Relaxed point defects in Sc4Te4Se (C2/m)

Each is one defect in a periodic cell, named by the atoms that it adds and removes. Nearby atoms may have rearranged, and its site needn't be the most stable one. Unless it was free, the lattice is the bulk crystal's, which may come from another functional.

One Sc vacancy (Sc23Se6Te24), relaxed in r2SCAN+rVV10:
53
Lattice="1.7509 6.0447 8.6178 0 12.0895 0 -13.4878 24.1789 -0.0223" pbc="T T T"
Se -6.714 14.146 -0.007
Se -6.714 22.123 -0.007
Sc -1.702 6.045 0.806
Sc -1.708 10.064 0.796
Sc -1.708 14.115 0.796
Sc -8.464 16.099 0.797
Sc -8.464 20.169 0.797
Te -3.641 12.089 1.743
Te -10.395 22.163 1.725
Te -10.395 26.195 1.725
Te -10.387 30.224 1.739
Te -3.645 16.117 1.752
Te -3.645 20.151 1.752
Sc -5.641 14.078 2.539
Sc -5.605 18.134 2.533
Sc -5.641 22.19 2.539
Sc -12.331 28.186 2.52
Sc -12.331 32.261 2.52
Sc -12.298 36.268 2.519
Te -7.44 24.179 3.414
Te -0.695 6.045 3.468
Te -0.696 10.089 3.467
Te -0.696 14.09 3.467
Te -7.439 20.141 3.468
Te -7.439 28.217 3.468
Te -4.316 14.134 5.144
Te -4.316 22.135 5.144
Te -11.035 28.21 5.133
Te -11.035 32.237 5.133
Te -11.033 36.268 5.132
Te -4.313 18.134 5.152
Sc -6.156 24.179 5.983
Sc 0.609 6.045 6.056
Sc 0.607 10.071 6.064
Sc 0.607 14.107 6.064
Sc -6.174 20.115 6.112
Sc -6.174 28.243 6.112
Te -1.334 12.089 6.853
Te -1.357 16.126 6.863
Te -1.357 20.142 6.863
Te -8.101 22.172 6.854
Te -8.101 26.186 6.854
Te -8.045 30.224 6.99
Sc -3.304 18.134 7.82
Sc -3.27 22.196 7.806
Sc -3.27 26.162 7.806
Sc -9.988 28.236 7.808
Sc -9.988 32.211 7.808
Sc -10.039 36.268 7.808
Se 1.743 18.134 8.615
Se -5.017 24.179 8.599
Se -11.737 34.247 8.59
Se -11.737 38.289 8.59
